Relaxed structures from a DFT study of an O vacancy near the interface of orthorhombic Hf0.5Zr0.5O2(100) on amorphous SiO2

They can include metastable forms and reference structures, such as a clean host or a free molecule. Learned potentials proposed many of the starting structures, and made any amorphous part.

A reaction's end (HHf25O173Si37Zr25, charge +1), relaxed in r2SCAN:
261
Lattice="11.3069 0 0 0.0483 11.343 0 0 0 25.8547" pbc="T T T"
O 11.182 10.275 0.033
O 6.729 1.065 0.163
O 2.873 6.005 0.155
O 4.948 7.648 0.212
O 7.264 8.838 0.243
O 9.303 1.882 0.291
O 0.341 6.775 0.308
O 4.867 4.103 0.411
O 2.444 10.912 0.371
Zr 2.425 1.841 0.947
Zr 9.113 4.117 0.942
Hf 1.091 4.968 0.934
Hf 3.552 9.278 1.021
Zr 11.291 8.603 1.176
Zr 4.643 5.838 1.281
Zr 6.83 10.686 1.267
Hf 10.465 0.61 1.436
Hf 5.913 2.771 1.363
Hf 8.229 7.395 1.385
O 8.798 10.738 1.741
O 4.251 1.59 1.784
O 10.918 3.685 1.832
O 6.596 6.189 1.85
O 1.861 8.442 1.87
O 7.693 3.317 2.435
O 2.031 3.41 2.447
O 5.312 10.09 2.4
O 0.935 1.091 2.475
O 9.909 7.925 2.549
O 8.899 5.606 2.579
O 4.165 7.915 2.639
O 6.489 1.02 2.749
O 3.216 5.586 2.665
O 11.041 10.232 2.686
O 0.705 6.125 2.934
O 5.292 4.017 3.016
O 7.481 8.678 2.955
O 9.791 1.613 3.122
O 3.005 10.731 3.054
Zr 4.593 0.511 3.616
Zr 0.266 2.853 3.616
Zr 7.061 5.113 3.641
Zr 2.425 7.332 3.603
Zr 9.269 9.698 3.709
Hf 5.644 8.597 3.944
Hf 7.952 1.812 4.019
Hf 3.429 4.078 4.017
Hf 10.308 6.302 4.002
Hf 1.251 10.89 3.986
O 3.49 1.986 4.476
O 10.334 4.237 4.522
O 5.821 6.535 4.462
O 1.239 8.794 4.494
O 8.091 11.098 4.528
O 9.575 8.092 5.047
O 5.064 10.34 5.034
O 0.508 1.292 5.07
O 7.302 3.556 5.069
O 2.753 5.817 5.127
O 1.679 3.559 5.244
O 8.469 5.83 5.213
O 3.939 8.089 5.247
O 6.184 1.296 5.342
O 10.708 10.391 5.28
O 4.689 4.255 5.72
O 0.176 6.516 5.723
O 6.964 8.813 5.665
O 2.456 11.084 5.741
O 9.167 2.009 5.78
Zr 2.307 1.806 6.297
Zr 9.117 4.083 6.291
Zr 4.579 6.354 6.264
Zr 0.084 8.633 6.259
Zr 6.862 10.886 6.277
Hf 10.378 0.636 6.628
Hf 8.124 7.426 6.569
Hf 3.646 9.68 6.603
Hf 5.868 2.885 6.653
Hf 1.366 5.139 6.657
O 6.435 6.233 7.103
O 1.937 8.533 7.115
O 4.148 1.74 7.192
O 10.954 3.971 7.188
O 8.69 10.841 7.186
O 9.891 7.963 7.635
O 0.829 1.144 7.682
O 7.633 3.435 7.733
O 3.157 5.654 7.703
O 5.401 10.24 7.66
O 8.786 5.693 7.838
O 11.062 10.219 7.836
O 4.288 7.983 7.855
O 6.55 1.15 7.989
O 1.999 3.396 7.951
O 7.514 8.569 8.317
O 5.254 3.958 8.424
O 0.758 6.274 8.354
O 3.05 10.815 8.385
O 9.77 1.757 8.469
Zr 4.757 0.627 8.936
Zr 6.947 5.238 8.906
Zr 2.514 7.451 8.872
Zr 9.238 9.719 8.861
Zr 0.176 2.895 8.978
Hf 10.206 6.424 9.167
Hf 1.211 10.866 9.191
Hf 7.916 1.963 9.349
Hf 3.436 4.088 9.317
Hf 5.702 8.705 9.28
O 5.687 6.614 9.681
O 1.235 8.801 9.653
O 10.312 4.373 9.839
O 3.545 1.975 9.973
O 8.339 11.303 10.019
O 9.608 8.149 10.219
O 0.57 1.239 10.284
O 2.728 5.844 10.259
O 5.136 10.461 10.259
O 7.303 3.723 10.424
O 8.404 6.002 10.408
O 10.712 10.354 10.366
O 6.182 1.468 10.633
O 1.631 3.557 10.626
O 3.892 8.211 10.551
O 7.016 8.968 10.928
O 11.317 6.576 11.023
O 4.653 4.302 11.054
O 2.302 10.886 11.132
O 9.145 2.234 11.203
Zr 0.15 8.656 11.433
Zr 2.285 1.603 11.474
Zr 9.027 4.326 11.515
Zr 4.464 6.417 11.458
Hf 9.814 0.376 11.579
Zr 6.673 10.972 11.695
Hf 1.245 5.278 11.828
Hf 8.244 7.615 11.843
Hf 5.917 3.079 12.127
O 6.398 6.415 12.163
O 1.829 8.266 12.307
Hf 3.374 9.518 12.313
O 10.886 3.953 12.472
O 8.385 11.066 12.622
H 0.306 1.575 12.672
O 2.99 5.838 12.833
O 9.869 8.421 12.84
O 3.478 1.045 12.993
O 8.819 5.88 13.01
O 10.943 10.646 13.008
O 5.156 10.425 13.116
O 6.078 1.304 13.155
O 7.471 3.877 13.224
O 4.619 7.776 13.188
O 1.909 3.263 13.268
Si 0.306 2.887 13.405
O 7.29 8.344 13.528
O 4.547 3.472 13.592
Si 6.115 7.284 13.578
Si 4.792 0.541 13.821
O 0.769 5.833 13.75
Si 10.322 9.501 14.008
Si 7.837 5.214 14.158
O 2.728 9.902 14.169
Si 2.237 6.139 14.317
Si 3.179 3.531 14.407
O 6.51 6.077 14.628
O 0.298 8.85 14.733
O 10.997 2.572 14.801
O 2.856 4.908 15.175
O 2.474 7.471 15.163
Si 1.86 8.976 15.155
O 9.198 9.712 15.151
O 4.762 0.693 15.441
O 2.862 2.365 15.485
O 8.716 4.999 15.486
O 0.355 0.275 15.987
Si 11.04 1.74 16.197
Si 4.097 1.853 16.398
O 9.511 7.392 16.388
O 5.042 3.182 16.545
O 9.491 1.568 16.603
Si 9.21 8.979 16.618
Si 9.421 5.811 16.717
O 1.784 9.542 16.687
O 10.822 5.056 17.035
Si 0.557 10.483 17.164
O 0.534 2.66 17.251
O 7.491 3.1 17.308
O 7.788 9.159 17.421
O 10.461 9.674 17.405
Si 6.035 3.609 17.756
O 3.665 1.415 17.898
Si 8.687 2.191 17.859
Si 11.094 3.837 18.088
O 6.1 5.185 18.145
O 8.641 5.618 18.101
O 0.887 11.324 18.508
O 8.059 0.977 18.7
O 9.743 3.125 18.673
Si 7.079 8.93 18.895
Si 7.344 5.832 19.007
O 5.561 2.769 19.051
O 5.464 9.072 19.176
O 0.694 4.332 19.302
O 7.318 7.4 19.315
Si 4.261 1.861 19.363
O 1.284 6.907 19.677
O 7.798 9.974 19.898
Si 8.448 0.078 19.982
Si 0.319 10.952 19.98
O 4.733 0.547 20.146
O 0.542 9.373 20.088
O 10.075 11.273 20.063
O 3.297 2.664 20.405
O 7.48 5.057 20.411
Si 1.171 5.437 20.352
O 3.083 8.745 20.406
Si 1.552 8.237 20.571
Si 4.691 8.8 20.601
O 2.635 5.105 20.921
O 0.992 0.444 21.14
O 5.085 4.373 21.205
O 7.992 0.876 21.284
O 5.187 7.441 21.337
Si 3.575 3.918 21.434
O 0.182 5.515 21.639
Si 4.699 0.163 21.725
Si 6.593 4.617 21.688
O 5.075 9.935 21.698
O 1.088 7.926 22.098
O 7.224 3.256 22.262
O 3.268 0.416 22.373
Si 7.242 1.661 22.439
Si 1.698 0.654 22.561
O 5.751 1.054 22.569
O 6.515 5.773 22.824
Si 0.457 6.604 22.815
Si 5.47 7.014 22.877
O 3.383 3.68 23.033
O 1.403 2.134 23.153
O 4.096 6.663 23.645
O 10.406 6.759 23.672
O 6.175 8.216 23.733
O 1.229 10.924 23.674
O 8.098 1.402 23.794
O 1.614 6.18 23.851
Si 2.517 2.852 24.127
Si 2.826 6.925 24.645
O 3.315 1.734 24.966
O 2.659 8.459 25.142
Si 5.886 8.674 25.234
Si 7.925 1.903 25.29
Si 10.192 6.439 25.26
Si 1.137 11.103 25.259
O 1.875 3.583 25.486
O 10.685 4.788 25.52
O 5.21 10.099 25.621
O 7.431 3.405 25.651
O 0.594 1.227 25.794
O 8.642 5.896 25.811
O 9.685 7.986 25.847

A reaction's end (HHf25O173Si37Zr25, charge +1), relaxed in r2SCAN:
261
Lattice="11.3069 0 0 0.0483 11.343 0 0 0 25.8547" pbc="T T T"
O 11.182 10.269 0.038
O 6.728 1.055 0.155
O 2.861 6 0.152
O 4.939 7.648 0.215
O 7.259 8.835 0.24
O 9.303 1.867 0.276
O 0.334 6.77 0.298
O 4.872 4.103 0.395
O 2.444 10.913 0.372
Zr 2.422 1.838 0.942
Zr 9.109 4.107 0.929
Hf 1.083 4.963 0.927
Hf 3.55 9.28 1.027
Zr 11.287 8.595 1.176
Hf 5.913 2.766 1.348
Zr 4.639 5.832 1.275
Zr 6.83 10.682 1.267
Hf 10.463 0.605 1.435
Hf 8.225 7.392 1.38
O 8.797 10.734 1.739
O 4.251 1.588 1.775
O 10.913 3.678 1.822
O 6.59 6.19 1.843
O 1.856 8.443 1.868
O 7.689 3.314 2.42
O 2.029 3.409 2.435
O 5.309 10.09 2.398
O 0.935 1.086 2.47
O 9.903 7.922 2.544
O 8.895 5.603 2.57
O 4.159 7.919 2.642
O 6.488 1.016 2.745
O 3.214 5.587 2.658
O 11.035 10.23 2.695
O 0.701 6.126 2.923
O 5.29 4.019 3
O 7.478 8.682 2.95
O 9.788 1.614 3.113
O 3.004 10.729 3.053
Zr 4.593 0.511 3.613
Zr 0.265 2.848 3.61
Zr 7.06 5.112 3.631
Zr 2.419 7.334 3.601
Zr 9.265 9.695 3.713
Hf 5.641 8.602 3.943
Hf 7.952 1.811 4.013
Hf 3.43 4.079 4.007
Hf 10.305 6.3 3.995
Hf 1.25 10.886 3.991
O 3.494 1.989 4.468
O 10.331 4.237 4.509
O 5.822 6.539 4.454
O 1.239 8.793 4.496
O 8.1 11.101 4.533
O 9.575 8.091 5.04
O 5.066 10.346 5.036
O 0.505 1.29 5.062
O 7.302 3.556 5.055
O 2.758 5.819 5.118
O 1.678 3.562 5.226
O 8.468 5.831 5.205
O 6.189 1.297 5.342
O 3.941 8.097 5.25
O 10.717 10.382 5.309
O 4.692 4.258 5.709
O 0.183 6.522 5.709
O 6.965 8.822 5.661
O 2.462 11.088 5.74
O 9.17 2.01 5.77
Zr 2.308 1.81 6.29
Zr 9.115 4.082 6.279
Zr 4.59 6.357 6.251
Zr 0.081 8.626 6.273
Zr 6.868 10.891 6.284
Hf 10.369 0.634 6.64
Hf 5.864 2.885 6.65
Hf 1.377 5.144 6.639
Hf 8.129 7.436 6.562
Hf 3.651 9.692 6.605
O 6.434 6.247 7.097
O 1.939 8.555 7.12
O 4.146 1.74 7.19
O 10.96 3.996 7.167
O 8.685 10.838 7.2
O 9.891 7.959 7.621
O 0.836 1.138 7.664
O 7.626 3.448 7.718
O 3.167 5.665 7.695
O 5.404 10.252 7.671
O 8.775 5.695 7.822
O 2.01 3.406 7.923
O 4.302 7.996 7.85
O 11.024 10.233 7.914
O 6.543 1.167 7.995
O 0.774 6.287 8.334
O 7.521 8.582 8.311
O 9.774 1.787 8.433
O 5.252 3.97 8.419
O 3.055 10.819 8.407
Zr 0.186 2.906 8.946
Zr 6.937 5.253 8.904
Zr 2.547 7.44 8.854
Zr 9.203 9.744 8.928
Zr 4.756 0.646 8.957
Hf 10.212 6.402 9.12
Hf 1.212 10.858 9.205
Hf 7.93 1.992 9.336
Hf 3.437 4.09 9.321
Hf 5.708 8.737 9.279
O 1.258 8.786 9.643
O 5.69 6.645 9.678
O 10.287 4.366 9.792
O 8.336 0.015 10.002
O 3.551 2 9.982
O 0.561 1.236 10.235
O 9.658 8.126 10.188
O 2.736 5.855 10.265
O 5.18 10.49 10.288
O 7.306 3.754 10.417
O 8.411 6.028 10.397
O 10.764 10.341 10.546
O 6.214 1.493 10.643
O 1.618 3.557 10.58
O 3.908 8.248 10.557
O 7.12 9.036 10.872
O 4.672 4.34 11.049
O 11.326 6.5 11.009
O 2.283 10.891 11.148
O 9.148 2.278 11.153
Zr 0.215 8.521 11.375
Zr 2.251 1.608 11.496
Zr 9.053 4.362 11.504
Zr 4.461 6.447 11.461
Hf 9.98 0.533 11.634
Zr 6.773 11.023 11.697
Hf 8.268 7.648 11.806
Hf 1.259 5.212 11.871
Hf 5.926 3.108 12.117
O 6.415 6.493 12.136
O 1.87 8.294 12.329
Hf 3.405 9.577 12.335
O 10.875 3.973 12.473
O 8.515 11.155 12.6
O 3.013 5.834 12.847
O 9.906 8.595 12.779
O 3.491 0.974 12.979
O 8.845 5.952 13.015
O 5.221 10.433 13.124
O 6.117 1.329 13.151
Si 0.229 2.649 13.188
O 1.886 3.245 13.189
O 7.473 3.945 13.205
O 4.629 7.82 13.194
O 10.933 10.835 13.407
O 7.318 8.415 13.478
O 4.514 3.435 13.562
Si 6.14 7.354 13.554
O 0.773 5.907 13.737
Si 4.835 0.554 13.809
H 0.299 11.223 13.995
Si 7.856 5.271 14.148
Si 10.282 9.431 14.113
O 2.684 9.914 14.196
Si 2.244 6.133 14.322
Si 3.12 3.495 14.352
O 6.54 6.156 14.609
O 11.088 2.527 14.716
O 0.293 8.8 14.768
O 2.816 4.865 15.154
O 2.504 7.454 15.191
Si 1.87 8.945 15.189
O 9.139 9.62 15.213
O 4.794 0.708 15.429
O 2.857 2.335 15.453
O 8.703 5.022 15.493
O 0.36 0.255 15.961
Si 11.065 1.758 16.127
Si 4.097 1.86 16.378
O 9.51 1.591 16.525
O 9.537 7.364 16.475
O 5.038 3.187 16.556
Si 9.194 8.935 16.701
O 1.764 9.529 16.715
Si 9.42 5.774 16.752
O 10.818 5.015 17.045
O 0.555 2.64 17.216
Si 0.544 10.488 17.178
O 7.496 3.057 17.313
O 10.446 9.686 17.424
O 7.774 9.121 17.482
Si 8.71 2.144 17.817
Si 6.044 3.575 17.768
O 3.66 1.407 17.876
Si 11.106 3.788 18.082
O 8.646 5.569 18.137
O 6.113 5.146 18.182
O 0.786 0.02 18.505
O 8.128 0.884 18.627
O 9.762 3.057 18.659
Si 7.352 5.793 19.048
Si 7.064 8.892 18.952
O 5.577 2.714 19.054
O 5.448 9.02 19.193
Si 4.254 1.832 19.349
O 0.692 4.279 19.308
O 7.33 7.363 19.362
O 1.247 6.866 19.66
O 7.758 9.963 19.943
Si 8.444 0.057 19.977
O 0.57 9.359 20.016
Si 0.309 10.936 19.983
O 4.696 0.504 20.133
O 10.06 11.203 20.135
Si 1.159 5.399 20.349
O 3.301 2.65 20.391
O 3.067 8.677 20.402
O 7.494 5.023 20.454
Si 1.527 8.2 20.543
Si 4.667 8.754 20.614
O 2.633 5.09 20.905
O 0.999 0.414 21.138
O 7.972 0.942 21.216
O 5.085 4.361 21.199
Si 3.573 3.903 21.421
O 5.184 7.406 21.35
O 0.179 5.48 21.643
Si 4.681 0.132 21.716
Si 6.582 4.598 21.719
O 5.034 9.9 21.702
O 1.029 7.918 22.064
O 7.189 3.241 22.32
O 3.264 0.412 22.38
Si 7.231 1.643 22.432
O 5.754 1.005 22.548
Si 1.693 0.641 22.564
Si 0.436 6.591 22.804
O 6.501 5.755 22.853
Si 5.462 6.999 22.895
O 3.375 3.668 23.019
O 1.393 2.123 23.147
O 4.085 6.657 23.656
O 10.386 6.743 23.662
O 6.168 8.209 23.736
O 1.223 10.912 23.676
O 8.095 1.357 23.779
O 1.604 6.196 23.837
Si 2.509 2.845 24.119
Si 2.812 6.928 24.648
O 3.31 1.73 24.959
O 2.649 8.461 25.145
Si 5.878 8.673 25.237
Si 7.927 1.883 25.272
Si 10.183 6.433 25.253
Si 1.135 11.096 25.262
O 1.868 3.58 25.475
O 10.68 4.784 25.511
O 7.436 3.389 25.627
O 5.204 10.097 25.621
O 0.592 1.222 25.789
O 8.635 5.89 25.806
O 9.679 7.981 25.84

A reaction's end (HHf25O173Si37Zr25, charge +1), relaxed in HSE06:
261
Lattice="11.3069 0 0 0.0483 11.343 0 0 0 25.8547" pbc="T T T"
O 9.692 7.967 0.013
O 11.203 10.245 0.06
O 6.746 1.051 0.185
O 2.884 5.989 0.158
O 4.962 7.637 0.229
O 9.313 1.874 0.292
O 0.349 6.766 0.32
O 7.272 8.836 0.254
O 4.9 4.119 0.42
O 2.455 10.908 0.384
Zr 2.418 1.82 0.958
Zr 9.12 4.108 0.954
Hf 1.097 4.96 0.952
Hf 3.558 9.266 1.033
Zr 11.292 8.578 1.199
Zr 4.647 5.831 1.292
Zr 6.832 10.674 1.284
Hf 10.462 0.589 1.443
Hf 5.918 2.767 1.371
Hf 8.227 7.383 1.394
O 4.242 1.607 1.801
O 8.791 10.737 1.76
O 10.913 3.702 1.858
O 6.59 6.192 1.876
O 1.859 8.449 1.889
O 7.691 3.315 2.442
O 5.312 10.087 2.409
O 0.925 1.082 2.48
O 2.018 3.392 2.457
O 8.888 5.598 2.59
O 4.156 7.907 2.65
O 9.901 7.918 2.558
O 3.208 5.576 2.658
O 11.028 10.217 2.7
O 6.479 1.012 2.756
O 0.708 6.145 2.94
O 5.296 4.03 3.016
O 7.483 8.69 2.954
O 9.796 1.617 3.119
O 3.008 10.746 3.061
Zr 4.587 0.503 3.616
Zr 0.258 2.836 3.619
Zr 7.057 5.105 3.645
Zr 2.421 7.319 3.604
Zr 9.263 9.685 3.716
Hf 5.644 8.59 3.95
Hf 7.953 1.801 4.022
Hf 3.428 4.067 4.015
Hf 10.304 6.29 4.009
Hf 1.249 10.876 3.993
O 3.51 1.982 4.491
O 10.351 4.234 4.536
O 5.837 6.533 4.477
O 1.257 8.787 4.508
O 8.11 11.095 4.54
O 9.579 8.083 5.046
O 5.068 10.338 5.032
O 0.512 1.28 5.068
O 7.309 3.549 5.066
O 2.759 5.808 5.12
O 1.684 3.542 5.242
O 8.475 5.814 5.216
O 6.203 1.284 5.35
O 3.951 8.076 5.253
O 10.718 10.371 5.29
O 4.698 4.261 5.713
O 0.184 6.522 5.719
O 6.975 8.822 5.656
O 2.463 11.089 5.737
O 9.18 2.014 5.774
Zr 2.305 1.793 6.292
Zr 9.117 4.07 6.286
Zr 4.583 6.34 6.257
Zr 0.084 8.618 6.26
Zr 6.866 10.874 6.275
Hf 10.373 0.623 6.63
Hf 5.867 2.877 6.649
Hf 1.364 5.129 6.649
Hf 8.12 7.421 6.564
Hf 3.641 9.673 6.598
O 6.427 6.244 7.11
O 1.929 8.54 7.122
O 4.139 1.753 7.194
O 10.945 3.985 7.196
O 8.684 10.841 7.193
O 9.889 7.955 7.623
O 5.396 10.24 7.644
O 0.826 1.14 7.672
O 7.631 3.432 7.725
O 3.155 5.653 7.69
O 8.77 5.685 7.827
O 1.988 3.395 7.942
O 4.277 7.98 7.852
O 11.047 10.216 7.855
O 6.534 1.152 7.985
O 0.765 6.28 8.341
O 7.521 8.58 8.303
O 5.262 3.97 8.412
O 3.047 10.825 8.373
O 9.775 1.763 8.457
Zr 4.746 0.621 8.919
Zr 6.945 5.229 8.897
Zr 2.515 7.439 8.856
Zr 9.235 9.713 8.864
Zr 0.175 2.881 8.963
Hf 10.201 6.394 9.141
Hf 1.21 10.855 9.198
Hf 7.916 1.952 9.34
Hf 3.44 4.077 9.302
Hf 5.706 8.7 9.264
O 5.702 6.612 9.675
O 1.256 8.796 9.653
O 10.315 4.354 9.831
O 3.556 1.974 9.964
O 8.348 11.297 9.996
O 2.742 5.837 10.242
O 9.614 8.122 10.189
O 5.145 10.46 10.226
O 0.578 1.234 10.268
O 7.314 3.72 10.411
O 8.413 5.986 10.398
O 10.72 10.325 10.408
O 3.896 8.197 10.54
O 6.187 1.466 10.621
O 1.641 3.546 10.61
O 7.02 8.975 10.906
O 4.662 4.31 11.037
O 11.325 6.547 10.995
O 2.33 10.902 11.123
O 9.144 2.233 11.195
Zr 4.477 6.415 11.436
Zr 0.145 8.58 11.39
Zr 2.287 1.602 11.454
Zr 9.035 4.32 11.502
Hf 9.791 0.37 11.591
Zr 6.644 10.98 11.673
Hf 1.269 5.259 11.816
Hf 8.242 7.626 11.825
Hf 5.926 3.089 12.114
O 6.402 6.423 12.146
O 1.806 8.276 12.301
Hf 3.363 9.502 12.305
O 10.893 3.954 12.46
O 8.332 11.071 12.592
H 0.367 1.601 12.652
O 2.997 5.864 12.809
O 9.864 8.535 12.785
O 3.463 1.097 12.988
O 8.831 5.898 12.988
O 6.061 1.318 13.136
O 5.122 10.457 13.083
O 10.86 10.827 13.126
O 7.489 3.897 13.199
O 4.627 7.781 13.163
O 1.926 3.316 13.256
Si 0.333 2.902 13.393
O 7.29 8.347 13.505
O 4.566 3.506 13.58
Si 6.119 7.289 13.558
O 0.781 5.84 13.723
Si 4.77 0.569 13.802
Si 10.296 9.579 14.005
Si 7.85 5.234 14.137
O 2.719 9.916 14.151
Si 2.24 6.166 14.291
Si 3.199 3.571 14.392
O 6.518 6.087 14.605
O 0.278 8.899 14.69
O 11.026 2.575 14.784
O 2.445 7.499 15.139
Si 1.834 9.004 15.133
O 2.881 4.952 15.153
O 9.169 9.706 15.157
O 4.746 0.713 15.421
O 2.874 2.412 15.471
O 8.718 5.026 15.471
O 0.344 0.297 16.012
Si 11.036 1.764 16.189
Si 4.094 1.874 16.385
O 9.509 7.4 16.407
O 5.051 3.188 16.545
O 9.483 1.614 16.581
Si 9.199 8.983 16.622
Si 9.409 5.821 16.72
O 1.759 9.556 16.668
O 10.805 5.069 17.049
O 0.525 2.683 17.246
Si 0.541 10.494 17.17
O 7.484 3.1 17.334
O 7.78 9.158 17.431
O 10.448 9.685 17.4
Si 6.027 3.61 17.767
O 3.655 1.431 17.88
Si 8.692 2.199 17.86
Si 11.085 3.848 18.093
O 8.615 5.619 18.092
O 6.084 5.184 18.157
O 0.871 11.317 18.523
O 8.1 0.966 18.697
O 9.742 3.131 18.677
Si 7.072 8.93 18.902
Si 7.329 5.834 19.011
O 5.542 2.767 19.052
O 5.458 9.065 19.185
O 0.682 4.333 19.311
O 7.312 7.401 19.32
Si 4.24 1.864 19.352
O 1.284 6.893 19.687
O 7.782 9.982 19.901
Si 8.455 0.074 19.991
Si 0.317 10.932 19.995
O 4.694 0.544 20.135
O 0.55 9.356 20.081
O 10.073 11.238 20.102
O 3.286 2.665 20.401
O 7.46 5.061 20.415
Si 1.168 5.428 20.364
O 3.081 8.722 20.415
Si 1.55 8.222 20.576
Si 4.685 8.797 20.608
O 2.631 5.093 20.926
O 0.991 0.412 21.161
O 5.077 4.352 21.24
O 8 0.889 21.281
Si 3.563 3.903 21.443
O 5.19 7.45 21.356
Si 4.685 0.169 21.714
Si 6.588 4.615 21.698
O 0.187 5.508 21.655
O 5.058 9.943 21.693
O 1.071 7.923 22.098
O 7.232 3.259 22.267
O 3.266 0.425 22.384
Si 7.242 1.664 22.436
O 5.75 1.06 22.538
Si 1.693 0.633 22.58
O 6.516 5.776 22.827
Si 0.458 6.602 22.826
Si 5.475 7.018 22.89
O 3.347 3.657 23.036
O 1.382 2.104 23.18
O 4.107 6.664 23.66
O 10.411 6.742 23.69
O 6.179 8.215 23.748
O 1.241 10.898 23.694
O 8.079 1.396 23.8
O 1.623 6.197 23.856
Si 2.496 2.832 24.143
Si 2.838 6.92 24.658
O 3.304 1.728 24.986
O 2.678 8.448 25.164
Si 7.932 1.891 25.3
Si 10.2 6.426 25.278
Si 5.894 8.667 25.251
Si 1.146 11.08 25.277
O 1.865 3.561 25.507
O 10.688 4.782 25.545
O 5.221 10.087 25.646
O 7.445 3.39 25.669
O 0.595 1.2 25.808
O 8.652 5.881 25.833
